Relaxed structures from a DFT study of these cases:
- a large monolayer island on the (111) surface of Al3Sc; L12 structure, unreconstructed, the B step (close-packed, with a triangular microfacet) and the open step along [11-2]
- the B step (close-packed, with a triangular microfacet) on the (111) surface of Al3Sc; L12 structure, unreconstructed, one layer high
- the open step along [11-2] on the (111) surface of Al3Sc; L12 structure, unreconstructed, one layer high

They can include metastable forms, forms that only their symmetry keeps from distorting, and reference structures, such as a clean host or a free molecule. Many lattices were held, and may come from another functional.

A slab (32 Al and 10 Sc atoms), relaxed in PBEsol:
42
Lattice="5.7611 0 0 0 7.0559 0 0 0 28.6" pbc="T T F"
Al 2.943 4.757 6.074
Al 5.699 4.757 6.074
Al 1.44 0.065 6.673
Sc 4.321 0.005 6.853
Al 0.003 2.352 7.519
Al 2.878 2.352 7.519
Sc 1.44 4.673 8.5
Al 4.321 4.69 8.51
Al 0.016 7.051 9.285
Al 2.865 7.051 9.285
Al 1.44 2.327 10.087
Sc 4.321 2.326 10.149
Al 0.004 4.686 10.977
Al 2.876 4.686 10.977
Sc 1.44 0 11.801
Al 4.321 7.049 11.799
Al 0.001 2.344 12.63
Al 2.879 2.344 12.63
Al 1.44 4.704 13.475
Sc 4.321 4.698 13.467
Al 0 0 14.3
Al 2.881 0 14.3
Sc 1.44 2.358 15.133
Al 4.321 2.351 15.125
Al 2.882 4.711 15.97
Al 5.76 4.711 15.97
Al 1.44 0.007 16.801
Sc 4.321 0 16.799
Al 2.885 2.37 17.623
Al 5.757 2.37 17.623
Sc 1.44 4.729 18.451
Al 4.321 4.729 18.513
Al 2.896 0.005 19.315
Al 5.746 0.005 19.315
Al 1.44 2.366 20.09
Sc 4.321 2.382 20.1
Al 2.883 4.704 21.081
Al 5.758 4.704 21.081
Sc 1.44 7.051 21.747
Al 4.321 6.991 21.927
Al 0.062 2.299 22.526
Al 2.818 2.299 22.526

A slab (9 Al and 3 Sc atoms), relaxed in PBEsol:
12
Lattice="5.7611 0 0 2.8805 4.9892 0 0 0 16.7" pbc="T T F"
Al 5.761 1.626 5.889
Al 4.289 4.176 5.889
Al 7.233 4.176 5.889
Sc 2.881 1.663 6.05
Al 1.44 0.832 8.35
Al 4.321 0.832 8.35
Al 2.881 3.326 8.35
Sc 5.761 3.326 8.35
Sc 0 0 10.65
Al 2.881 0.037 10.811
Al 1.472 2.476 10.811
Al 4.289 2.476 10.811

A slab (12 Al and 4 Sc atoms), relaxed in PBEsol:
16
Lattice="5.7611 0 0 2.8805 4.9892 0 0 0 19.1" pbc="T T F"
Al 5.761 1.644 5.9
Al 4.304 4.167 5.9
Al 7.218 4.167 5.9
Sc 2.881 1.663 6.042
Al 1.42 0.82 8.331
Al 4.341 0.82 8.331
Al 2.881 3.349 8.331
Sc 5.761 3.326 8.415
Sc 0 0 10.685
Al 4.341 2.506 10.769
Al 7.181 2.506 10.769
Al 5.761 4.966 10.769
Sc 2.881 1.663 13.058
Al 5.761 1.682 13.2
Al 4.337 4.148 13.2
Al 7.185 4.148 13.2

A slab (15 Al and 5 Sc atoms), relaxed in PBEsol:
20
Lattice="5.7611 0 0 2.8805 4.9892 0 0 0 21.4" pbc="T T F"
Al 5.761 1.638 5.866
Al 4.299 4.17 5.866
Al 7.223 4.17 5.866
Sc 2.881 1.663 6.032
Al 1.42 0.82 8.309
Al 4.341 0.82 8.309
Al 2.881 3.35 8.309
Sc 5.761 3.326 8.367
Sc 0 0 10.7
Al 2.881 0 10.7
Al 1.44 2.495 10.7
Al 4.321 2.495 10.7
Sc 2.881 1.663 13.033
Al 5.761 1.639 13.091
Al 4.3 4.17 13.091
Al 7.222 4.17 13.091
Sc 5.761 3.326 15.368
Al 1.419 0.819 15.534
Al 4.342 0.819 15.534
Al 2.881 3.351 15.534

A slab (18 Al and 6 Sc atoms), relaxed in PBEsol:
24
Lattice="5.7611 0 0 2.8805 4.9892 0 0 0 23.8" pbc="T T F"
Al 5.761 1.641 5.873
Al 4.302 4.169 5.873
Al 7.221 4.169 5.873
Sc 2.881 1.663 6.052
Al 1.417 0.818 8.323
Al 4.344 0.818 8.323
Al 2.881 3.353 8.323
Sc 5.761 3.326 8.392
Sc 0 0 10.711
Al 2.881 0.002 10.721
Al 1.442 2.494 10.721
Al 4.319 2.494 10.721
Sc 2.881 1.663 13.089
Al 5.761 1.661 13.079
Al 4.319 4.159 13.079
Al 7.203 4.159 13.079
Sc 5.761 3.326 15.408
Al 1.463 0.845 15.477
Al 4.298 0.845 15.477
Al 2.881 3.299 15.477
Sc 0 0 17.748
Al 2.881 0.022 17.927
Al 1.46 2.484 17.927
Al 4.302 2.484 17.927

A slab (21 Al and 7 Sc atoms), relaxed in PBEsol:
28
Lattice="5.7611 0 0 2.8805 4.9892 0 0 0 26.1" pbc="T T F"
Al 5.761 1.641 5.846
Al 4.302 4.169 5.846
Al 7.221 4.169 5.846
Sc 2.881 1.663 6.022
Al 1.416 0.818 8.291
Al 4.345 0.818 8.291
Al 2.881 3.354 8.291
Sc 5.761 3.326 8.372
Sc 0 0 10.685
Al 2.881 0.004 10.691
Al 1.444 2.493 10.691
Al 4.317 2.493 10.691
Sc 2.881 1.663 13.05
Al 5.761 1.663 13.05
Al 4.321 4.158 13.05
Al 7.201 4.158 13.05
Al 1.444 0.833 15.409
Al 4.317 0.833 15.409
Al 2.881 3.322 15.409
Sc 5.761 3.326 15.415
Sc 0 0 17.728
Al 4.345 2.509 17.809
Al 7.177 2.509 17.809
Al 5.761 4.961 17.809
Sc 2.881 1.663 20.078
Al 5.761 1.685 20.254
Al 4.34 4.147 20.254
Al 7.182 4.147 20.254

A slab (24 Al and 8 Sc atoms), relaxed in PBEsol:
32
Lattice="5.7611 0 0 2.8805 4.9892 0 0 0 28.5" pbc="T T F"
Al 5.761 1.641 5.864
Al 4.301 4.169 5.864
Al 7.221 4.169 5.864
Sc 2.881 1.663 6.044
Al 1.416 0.818 8.313
Al 4.345 0.818 8.313
Al 2.881 3.354 8.313
Sc 5.761 3.326 8.39
Sc 0 0 10.714
Al 2.881 0.005 10.709
Al 1.444 2.492 10.709
Al 4.317 2.492 10.709
Sc 2.881 1.663 13.074
Al 5.761 1.665 13.07
Al 4.323 4.157 13.07
Al 7.199 4.157 13.07
Al 1.442 0.833 15.43
Al 4.319 0.833 15.43
Al 2.881 3.324 15.43
Sc 5.761 3.326 15.426
Sc 0 0 17.786
Al 4.325 2.497 17.791
Al 7.197 2.497 17.791
Al 5.761 4.984 17.791
Sc 2.881 1.663 20.11
Al 5.761 1.635 20.187
Al 4.297 4.172 20.187
Al 7.225 4.172 20.187
Sc 5.761 3.326 22.456
Al 1.421 0.82 22.636
Al 4.34 0.82 22.636
Al 2.881 3.349 22.636

A slab (27 Al and 9 Sc atoms), relaxed in PBEsol:
36
Lattice="5.7611 0 0 2.8805 4.9892 0 0 0 30.8" pbc="T T F"
Al 5.761 1.64 5.837
Al 4.301 4.169 5.837
Al 7.221 4.169 5.837
Sc 2.881 1.663 6.018
Al 1.416 0.818 8.286
Al 4.345 0.818 8.286
Al 2.881 3.354 8.286
Sc 5.761 3.326 8.364
Sc 0 0 10.685
Al 2.881 0.004 10.683
Al 1.444 2.492 10.683
Al 4.317 2.492 10.683
Al 5.761 1.666 13.039
Al 4.323 4.156 13.039
Al 7.199 4.156 13.039
Sc 2.881 1.663 13.052
Al 1.44 0.832 15.4
Al 4.321 0.832 15.4
Al 2.881 3.326 15.4
Sc 5.761 3.326 15.4
Sc 0 0 17.748
Al 4.323 2.496 17.761
Al 7.199 2.496 17.761
Al 5.761 4.986 17.761
Sc 2.881 1.663 20.115
Al 5.761 1.659 20.117
Al 4.317 4.16 20.117
Al 7.205 4.16 20.117
Sc 5.761 3.326 22.436
Al 1.464 0.846 22.514
Al 4.297 0.846 22.514
Al 2.881 3.298 22.514
Sc 0 0 24.782
Al 2.881 0.023 24.963
Al 1.46 2.483 24.963
Al 4.301 2.483 24.963

A slab (30 Al and 10 Sc atoms), relaxed in PBEsol:
40
Lattice="5.7611 0 0 2.8805 4.9892 0 0 0 33.2" pbc="T T F"
Al 5.761 1.641 5.86
Al 4.302 4.169 5.86
Al 7.221 4.169 5.86
Sc 2.881 1.663 6.04
Al 1.416 0.818 8.308
Al 4.345 0.818 8.308
Al 2.881 3.354 8.308
Sc 5.761 3.326 8.388
Sc 0 0 10.708
Al 2.881 0.004 10.705
Al 1.444 2.492 10.705
Al 4.317 2.492 10.705
Sc 2.881 1.663 13.073
Al 5.761 1.666 13.063
Al 4.323 4.156 13.063
Al 7.199 4.156 13.063
Al 1.44 0.831 15.419
Al 4.321 0.831 15.419
Al 2.881 3.327 15.419
Sc 5.761 3.326 15.428
Sc 0 0 17.772
Al 4.321 2.495 17.781
Al 7.201 2.495 17.781
Al 5.761 4.988 17.781
Sc 2.881 1.663 20.127
Al 5.761 1.66 20.137
Al 4.318 4.159 20.137
Al 7.204 4.159 20.137
Al 1.444 0.834 22.495
Al 4.317 0.834 22.495
Al 2.881 3.322 22.495
Sc 5.761 3.326 22.492
Sc 0 0 24.812
Al 4.345 2.508 24.892
Al 7.177 2.508 24.892
Al 5.761 4.962 24.892
Sc 2.881 1.663 27.16
Al 5.761 1.685 27.34
Al 4.34 4.147 27.34
Al 7.182 4.147 27.34

A slab (33 Al and 11 Sc atoms), relaxed in PBEsol:
44
Lattice="5.7611 0 0 2.8805 4.9892 0 0 0 35.5" pbc="T T F"
Al 5.761 1.641 5.832
Al 4.301 4.169 5.832
Al 7.221 4.169 5.832
Sc 2.881 1.663 6.014
Al 1.416 0.817 8.282
Al 4.345 0.817 8.282
Al 2.881 3.354 8.282
Sc 5.761 3.326 8.36
Sc 0 0 10.682
Al 2.881 0.005 10.678
Al 1.444 2.492 10.678
Al 4.317 2.492 10.678
Sc 2.881 1.663 13.048
Al 5.761 1.666 13.035
Al 4.323 4.156 13.035
Al 7.199 4.156 13.035
Al 1.44 0.832 15.393
Al 4.321 0.832 15.393
Al 2.881 3.326 15.393
Sc 5.761 3.326 15.399
Sc 0 0 17.75
Al 2.881 0 17.75
Al 1.44 2.495 17.75
Al 4.321 2.495 17.75
Sc 2.881 1.663 20.101
Al 5.761 1.663 20.107
Al 4.321 4.158 20.107
Al 7.201 4.158 20.107
Al 1.443 0.833 22.465
Al 4.319 0.833 22.465
Al 2.881 3.324 22.465
Sc 5.761 3.326 22.452
Sc 0 0 24.818
Al 4.325 2.497 24.822
Al 7.197 2.497 24.822
Al 5.761 4.985 24.822
Sc 2.881 1.663 27.14
Al 5.761 1.635 27.218
Al 4.296 4.172 27.218
Al 7.226 4.172 27.218
Sc 5.761 3.326 29.486
Al 1.421 0.82 29.668
Al 4.34 0.82 29.668
Al 2.881 3.349 29.668

A slab (23 Al and 7 Sc atoms), relaxed in PBEsol:
30
Lattice="5.7611 0 0 0 7.0559 0 0 0 23.6" pbc="T T F"
Al 1.505 4.769 6.07
Al 4.256 4.769 6.07
Al 0 0.073 6.665
Sc 2.881 0.015 6.85
Al 1.438 2.362 7.506
Al 4.323 2.362 7.506
Sc 0 4.681 8.49
Al 2.881 4.702 8.509
Al 1.426 0.003 9.284
Al 4.335 0.003 9.284
Al 0 2.335 10.076
Sc 2.881 2.339 10.14
Al 1.434 4.697 10.976
Al 4.327 4.697 10.976
Sc 0 0 11.8
Al 2.881 0 11.8
Al 1.434 2.359 12.624
Al 4.327 2.359 12.624
Al 0 4.72 13.524
Sc 2.881 4.717 13.46
Al 1.426 7.053 14.316
Al 4.335 7.053 14.316
Sc 0 2.375 15.11
Al 2.881 2.354 15.091
Al 1.438 4.694 16.094
Al 4.323 4.694 16.094
Sc 2.881 7.041 16.75
Al 0 6.983 16.935
Al 1.505 2.287 17.53
Al 4.256 2.287 17.53

A slab (31 Al and 11 Sc atoms), relaxed in PBEsol:
42
Lattice="5.7611 0 0 0 7.0559 0 0 0 28.6" pbc="T T F"
Sc 2.881 4.652 6.013
Al 0 4.859 6.003
Al 1.438 0.008 6.7
Al 4.323 0.008 6.7
Al 2.881 2.278 7.547
Sc 0 2.378 7.594
Al 1.428 4.709 8.445
Al 4.333 4.709 8.445
Al 0 7.036 9.243
Sc 2.881 7.031 9.342
Al 1.444 2.342 10.102
Al 4.317 2.342 10.102
Sc 0 4.693 10.973
Al 2.881 4.689 10.966
Al 1.431 7.052 11.795
Al 4.33 7.052 11.795
Al 0 2.344 12.625
Sc 2.881 2.348 12.628
Al 1.437 4.698 13.471
Al 4.324 4.698 13.471
Sc 0 0 14.3
Al 2.881 0 14.3
Al 1.437 2.358 15.129
Al 4.324 2.358 15.129
Al 0 4.712 15.975
Sc 2.881 4.708 15.972
Al 1.431 0.004 16.805
Al 4.33 0.004 16.805
Sc 0 2.363 17.627
Al 2.881 2.367 17.634
Al 1.444 4.714 18.498
Al 4.317 4.714 18.498
Sc 2.881 0.025 19.258
Al 0 0.019 19.357
Al 1.428 2.346 20.155
Al 4.333 2.346 20.155
Sc 0 4.678 21.006
Al 2.881 4.777 21.053
Al 1.438 7.048 21.9
Al 4.323 7.048 21.9
Al 0 2.197 22.597
Sc 2.881 2.404 22.587

A slab (22 Al and 8 Sc atoms), relaxed in PBEsol:
30
Lattice="5.7611 0 0 0 7.0559 0 0 0 23.6" pbc="T T F"
Sc 1.44 4.649 6.005
Al 4.321 4.856 5.997
Al 2.882 0.004 6.701
Al 5.759 0.004 6.701
Al 1.44 2.282 7.546
Sc 4.321 2.379 7.582
Al 2.894 4.709 8.443
Al 5.748 4.709 8.443
Al 4.321 7.04 9.245
Sc 1.44 7.033 9.333
Al 0.006 2.349 10.099
Al 2.875 2.349 10.099
Al 1.44 4.7 10.976
Sc 4.321 4.699 10.974
Al 0 0 11.8
Al 2.881 0 11.8
Sc 1.44 2.357 12.626
Al 4.321 2.356 12.624
Al 2.887 4.707 13.501
Al 5.755 4.707 13.501
Sc 4.321 0.022 14.267
Al 1.44 0.016 14.355
Al 0.013 2.347 15.157
Al 2.867 2.347 15.157
Sc 1.44 4.677 16.018
Al 4.321 4.773 16.054
Al 0.002 7.052 16.899
Al 2.879 7.052 16.899
Al 1.44 2.2 17.603
Sc 4.321 2.407 17.595

A slab (53 Al and 17 Sc atoms), relaxed in PBEsol:
70
Lattice="5.7611 0 0 2.8805 11.8768 0 0 0 28.8" pbc="T T F"
Al 4.383 6.033 6.113
Al 7.139 6.033 6.113
Al 2.881 8.43 6.343
Sc 5.761 8.413 6.552
Al 4.296 10.857 6.832
Al 7.227 10.857 6.832
Al 2.881 1.448 7.338
Sc 5.761 1.382 7.487
Al 1.437 3.824 7.845
Al 4.324 3.824 7.845
Sc 2.881 6.261 8.521
Al 5.761 6.277 8.523
Al 4.291 8.747 8.937
Al 7.231 8.747 8.937
Al 2.881 11.159 9.404
Sc 5.761 11.161 9.465
Al 1.454 1.737 9.908
Al 4.307 1.737 9.908
Al 2.881 4.146 10.39
Sc 5.761 4.168 10.46
Al 4.315 6.62 10.958
Al 7.207 6.62 10.958
Sc 2.881 9.077 11.433
Al 5.761 9.074 11.427
Al 4.317 11.523 11.916
Al 7.205 11.523 11.916
Sc 2.881 2.091 12.411
Al 5.761 2.088 12.417
Al 1.445 4.531 12.912
Al 4.316 4.531 12.912
Al 2.881 6.991 13.427
Sc 5.761 6.985 13.417
Al 4.32 9.436 13.904
Al 7.203 9.436 13.904
Sc 0 0 14.4
Al 2.881 0 14.4
Al 1.439 2.441 14.896
Al 4.322 2.441 14.896
Sc 2.881 4.892 15.383
Al 5.761 4.886 15.373
Al 4.326 7.346 15.888
Al 7.197 7.346 15.888
Al 2.881 9.788 16.383
Sc 5.761 9.786 16.389
Al 1.437 0.354 16.884
Al 4.324 0.354 16.884
Al 2.881 2.803 17.373
Sc 5.761 2.799 17.367
Al 1.435 5.257 17.842
Al 4.326 5.257 17.842
Sc 2.881 7.709 18.34
Al 5.761 7.73 18.41
Al 4.334 10.14 18.892
Al 7.188 10.14 18.892
Sc 2.881 0.715 19.335
Al 5.761 0.718 19.396
Al 1.411 3.13 19.863
Al 4.35 3.13 19.863
Al 2.881 5.599 20.277
Sc 5.761 5.616 20.279
Al 4.318 8.053 20.955
Al 7.204 8.053 20.955
Sc 2.881 10.494 21.313
Al 5.761 10.428 21.462
Al 1.415 1.02 21.968
Al 4.346 1.02 21.968
Sc 2.881 3.464 22.248
Al 5.761 3.447 22.457
Al 1.503 5.843 22.687
Al 4.258 5.843 22.687

A slab (38 Al and 12 Sc atoms), relaxed in PBEsol:
50
Lattice="5.7611 0 0 2.8805 11.8768 0 0 0 23.9" pbc="T T F"
Al 2.943 6.39 6.121
Al 5.699 6.39 6.121
Al 7.201 8.793 6.365
Sc 4.321 8.773 6.565
Al 2.854 11.214 6.86
Al 5.787 11.214 6.86
Al 1.44 1.81 7.375
Sc 4.321 1.74 7.525
Al 2.884 4.187 7.858
Al 5.758 4.187 7.858
Al 4.321 6.644 8.54
Sc 7.201 6.627 8.529
Al 2.853 9.106 8.961
Al 5.789 9.106 8.961
Al 7.201 11.515 9.442
Sc 4.321 11.522 9.478
Al 2.866 2.093 9.943
Al 5.776 2.093 9.943
Al 1.44 4.509 10.401
Sc 4.321 4.53 10.472
Al 2.872 6.981 10.978
Al 5.77 6.981 10.978
Al 4.321 9.434 11.451
Sc 7.201 9.43 11.467
Al 0 0 11.95
Al 2.881 0 11.95
Sc 1.44 2.447 12.433
Al 4.321 2.442 12.449
Al 2.872 4.896 12.922
Al 5.77 4.896 12.922
Sc 4.321 7.347 13.428
Al 7.201 7.368 13.499
Al 2.866 9.783 13.957
Al 5.776 9.783 13.957
Sc 4.321 0.354 14.422
Al 1.44 0.361 14.458
Al 2.853 2.771 14.939
Al 5.789 2.771 14.939
Al 4.321 5.233 15.36
Sc 1.44 5.25 15.371
Al 2.884 7.69 16.042
Al 5.758 7.69 16.042
Sc 4.321 10.136 16.375
Al 7.201 10.067 16.525
Al 2.854 0.663 17.04
Al 5.787 0.663 17.04
Sc 4.321 3.104 17.335
Al 1.44 3.083 17.535
Al 2.943 5.487 17.779
Al 5.699 5.487 17.779

A slab (52 Al and 18 Sc atoms), relaxed in PBEsol:
70
Lattice="5.7611 0 0 2.8805 11.8768 0 0 0 28.8" pbc="T T F"
Sc 4.321 5.915 6.028
Al 7.201 6.13 6.003
Al 2.886 8.416 6.378
Al 5.756 8.416 6.378
Al 4.321 10.859 6.852
Sc 7.201 10.817 7.04
Al 2.859 1.382 7.335
Al 5.782 1.382 7.335
Al 4.321 3.762 7.868
Sc 1.44 3.864 7.899
Al 2.874 6.294 8.434
Al 5.767 6.294 8.434
Al 7.201 8.695 8.913
Sc 4.321 8.725 9.018
Al 2.905 11.192 9.422
Al 5.736 11.192 9.422
Al 1.44 1.735 9.885
Sc 4.321 1.729 9.974
Al 2.89 4.182 10.393
Al 5.752 4.182 10.393
Al 4.321 6.622 10.938
Sc 7.201 6.626 10.939
Al 2.875 9.076 11.442
Al 5.767 9.076 11.442
Sc 4.321 11.523 11.927
Al 7.201 11.522 11.925
Al 2.875 2.092 12.407
Al 5.767 2.092 12.407
Al 1.44 4.532 12.901
Sc 4.321 4.534 12.902
Al 2.878 6.98 13.416
Al 5.764 6.98 13.416
Al 4.321 9.427 13.91
Sc 7.201 9.432 13.921
Al 0 0 14.4
Al 2.881 0 14.4
Sc 1.44 2.445 14.879
Al 4.321 2.45 14.89
Al 2.878 4.897 15.384
Al 5.764 4.897 15.384
Sc 4.321 7.343 15.898
Al 7.201 7.344 15.899
Al 2.875 9.785 16.393
Al 5.767 9.785 16.393
Al 1.44 0.355 16.875
Sc 4.321 0.354 16.873
Al 2.875 2.801 17.358
Al 5.767 2.801 17.358
Sc 1.44 5.251 17.861
Al 4.321 5.255 17.862
Al 2.89 7.694 18.407
Al 5.752 7.694 18.407
Sc 4.321 10.148 18.826
Al 7.201 10.141 18.915
Al 2.905 0.685 19.378
Al 5.736 0.685 19.378
Sc 4.321 3.152 19.782
Al 1.44 3.182 19.887
Al 2.874 5.583 20.366
Al 5.767 5.583 20.366
Sc 7.201 8.013 20.901
Al 4.321 8.114 20.932
Al 2.859 10.495 21.465
Al 5.782 10.495 21.465
Sc 1.44 1.06 21.76
Al 4.321 1.018 21.948
Al 2.886 3.461 22.422
Al 5.756 3.461 22.422
Al 1.44 5.747 22.797
Sc 4.321 5.961 22.772

A slab (37 Al and 13 Sc atoms), relaxed in PBEsol:
50
Lattice="5.7611 0 0 2.8805 11.8768 0 0 0 23.9" pbc="T T F"
Al 5.761 6.475 6.034
Sc 2.881 6.265 6.055
Al 4.318 8.761 6.415
Al 7.204 8.761 6.415
Al 2.881 11.21 6.88
Sc 5.761 11.165 7.061
Al 1.417 1.727 7.365
Al 4.344 1.727 7.365
Al 2.881 4.119 7.903
Sc 5.761 4.215 7.918
Al 4.327 6.642 8.468
Al 7.196 6.642 8.468
Al 5.761 9.049 8.948
Sc 2.881 9.073 9.041
Al 4.294 11.539 9.448
Al 7.228 11.539 9.448
Al 5.761 2.09 9.912
Sc 2.881 2.076 9.982
Al 1.447 4.536 10.422
Al 4.314 4.536 10.422
Al 2.881 6.982 10.977
Sc 5.761 6.987 10.974
Al 4.318 9.429 11.477
Al 7.204 9.429 11.477
Sc 0 0 11.95
Al 2.881 0 11.95
Al 1.437 2.448 12.423
Al 4.324 2.448 12.423
Sc 2.881 4.89 12.926
Al 5.761 4.895 12.923
Al 4.328 7.341 13.478
Al 7.194 7.341 13.478
Sc 5.761 9.8 13.918
Al 2.881 9.786 13.988
Al 1.413 0.338 14.452
Al 4.348 0.338 14.452
Sc 5.761 2.804 14.859
Al 2.881 2.828 14.952
Al 1.446 5.235 15.432
Al 4.315 5.235 15.432
Sc 2.881 7.662 15.982
Al 5.761 7.757 15.997
Al 4.298 10.15 16.535
Al 7.224 10.15 16.535
Sc 2.881 0.712 16.839
Al 5.761 0.666 17.02
Al 1.437 3.116 17.485
Al 4.324 3.116 17.485
Sc 5.761 5.611 17.845
Al 2.881 5.402 17.866

A slab (38 Al and 12 Sc atoms), relaxed in PBEsol:
50
Lattice="5.7611 0 0 2.8805 8.6416 0 0 0 28.3" pbc="T T F"
Al 2.835 5.843 6.085
Al 5.807 5.843 6.085
Al 7.201 8.193 6.489
Sc 4.321 8.155 6.731
Al 2.877 1.945 7.192
Al 5.765 1.945 7.192
Al 1.44 4.265 7.837
Sc 4.321 4.308 8.073
Al 2.846 6.716 8.705
Al 5.796 6.716 8.705
Al 1.44 0.488 9.365
Sc 4.321 0.471 9.412
Al 2.868 2.858 10.032
Al 5.774 2.858 10.032
Al 4.321 5.269 10.744
Sc 7.201 5.264 10.746
Al 2.876 7.678 11.439
Al 5.766 7.678 11.439
Sc 1.44 1.44 12.096
Al 4.321 1.448 12.108
Al 2.878 3.833 12.79
Al 5.764 3.833 12.79
Sc 4.321 6.233 13.459
Al 7.201 6.241 13.475
Al 0 0 14.15
Al 2.881 0 14.15
Al 1.44 2.401 14.825
Sc 4.321 2.409 14.841
Al 2.878 4.809 15.51
Al 5.764 4.809 15.51
Al 4.321 7.193 16.192
Sc 7.201 7.202 16.204
Al 2.876 0.963 16.861
Al 5.766 0.963 16.861
Sc 1.44 3.378 17.554
Al 4.321 3.372 17.556
Al 2.868 5.783 18.268
Al 5.774 5.783 18.268
Sc 4.321 8.17 18.888
Al 7.201 8.154 18.935
Al 2.846 1.925 19.595
Al 5.796 1.925 19.595
Sc 4.321 4.333 20.227
Al 7.201 4.377 20.463
Al 2.877 6.697 21.108
Al 5.765 6.697 21.108
Sc 4.321 0.487 21.569
Al 1.44 0.449 21.811
Al 2.835 2.799 22.215
Al 5.807 2.799 22.215

A slab (29 Al and 9 Sc atoms), relaxed in PBEsol:
38
Lattice="5.7611 0 0 2.8805 8.6416 0 0 0 24.2" pbc="T T F"
Al 4.365 4.399 6.075
Al 7.157 4.399 6.075
Al 5.761 6.746 6.477
Sc 2.881 6.712 6.724
Al 1.434 0.504 7.183
Al 4.327 0.504 7.183
Al 5.761 2.823 7.829
Sc 2.881 2.867 8.058
Al 4.351 5.271 8.698
Al 7.171 5.271 8.698
Al 2.881 7.696 9.359
Sc 5.761 7.674 9.379
Al 1.434 1.42 10.032
Al 4.327 1.42 10.032
Al 2.881 3.832 10.734
Sc 5.761 3.828 10.737
Al 4.326 6.247 11.428
Al 7.196 6.247 11.428
Sc 0 0 12.1
Al 2.881 0 12.1
Al 1.446 2.394 12.772
Al 4.316 2.394 12.772
Sc 2.881 4.813 13.463
Al 5.761 4.809 13.466
Al 4.314 7.222 14.168
Al 7.208 7.222 14.168
Al 5.761 0.946 14.841
Sc 2.881 0.968 14.821
Al 1.471 3.37 15.502
Al 4.29 3.37 15.502
Sc 5.761 5.775 16.142
Al 2.881 5.819 16.371
Al 4.314 8.138 17.017
Al 7.208 8.138 17.017
Sc 5.761 1.93 17.476
Al 2.881 1.896 17.723
Al 1.484 4.243 18.125
Al 4.277 4.243 18.125

A slab (37 Al and 13 Sc atoms), relaxed in PBEsol:
50
Lattice="5.7611 0 0 2.8805 8.6416 0 0 0 28.3" pbc="T T F"
Sc 5.761 5.755 6.002
Al 2.881 5.917 5.954
Al 4.348 8.192 6.583
Al 7.174 8.192 6.583
Al 2.881 1.89 7.22
Sc 5.761 1.936 7.347
Al 1.47 4.309 7.932
Al 4.292 4.309 7.932
Al 5.761 6.744 8.683
Sc 2.881 6.706 8.798
Al 1.463 0.477 9.339
Al 4.298 0.477 9.339
Al 5.761 2.893 10.039
Sc 2.881 2.884 10.063
Al 4.329 5.268 10.742
Al 7.193 5.268 10.742
Al 2.881 7.68 11.444
Sc 5.761 7.675 11.429
Al 1.444 1.437 12.101
Al 4.318 1.437 12.101
Al 2.881 3.836 12.79
Sc 5.761 3.838 12.783
Al 4.325 6.238 13.476
Al 7.197 6.238 13.476
Sc 0 0 14.15
Al 2.881 0 14.15
Al 1.445 2.403 14.824
Al 4.316 2.403 14.824
Sc 2.881 4.804 15.517
Al 5.761 4.806 15.51
Al 4.324 7.204 16.199
Al 7.198 7.204 16.199
Sc 2.881 0.967 16.871
Al 5.761 0.962 16.856
Al 1.449 3.374 17.558
Al 4.312 3.374 17.558
Sc 5.761 5.758 18.237
Al 2.881 5.749 18.261
Al 4.343 8.165 18.961
Al 7.179 8.165 18.961
Sc 5.761 1.936 19.502
Al 2.881 1.897 19.617
Al 4.35 4.333 20.368
Al 7.172 4.333 20.368
Sc 2.881 6.706 20.953
Al 5.761 6.751 21.08
Al 1.467 0.45 21.717
Al 4.294 0.45 21.717
Al 5.761 2.724 22.346
Sc 2.881 2.887 22.298

A slab (28 Al and 10 Sc atoms), relaxed in PBEsol:
38
Lattice="5.7611 0 0 2.8805 8.6416 0 0 0 24.2" pbc="T T F"
Al 7.201 4.455 5.942
Sc 4.321 4.304 5.99
Al 2.908 6.74 6.574
Al 5.734 6.74 6.574
Al 1.44 0.446 7.207
Sc 4.321 0.487 7.334
Al 2.853 2.862 7.927
Al 5.789 2.862 7.927
Al 4.321 5.294 8.677
Sc 7.201 5.265 8.778
Al 2.9 7.674 9.334
Al 5.741 7.674 9.334
Sc 1.44 1.438 10.049
Al 4.321 1.444 10.028
Al 2.89 3.828 10.732
Al 5.752 3.828 10.732
Sc 4.321 6.245 11.422
Al 7.201 6.247 11.432
Al 0 0 12.1
Al 2.881 0 12.1
Al 1.44 2.395 12.768
Sc 4.321 2.397 12.778
Al 2.89 4.814 13.468
Al 5.752 4.814 13.468
Al 4.321 7.197 14.172
Sc 7.201 7.203 14.151
Al 2.9 0.967 14.866
Al 5.741 0.967 14.866
Sc 1.44 3.377 15.422
Al 4.321 3.348 15.523
Al 2.853 5.779 16.273
Al 5.789 5.779 16.273
Sc 4.321 8.155 16.866
Al 7.201 8.196 16.993
Al 2.908 1.901 17.626
Al 5.734 1.901 17.626
Sc 4.321 4.338 18.21
Al 1.44 4.186 18.258
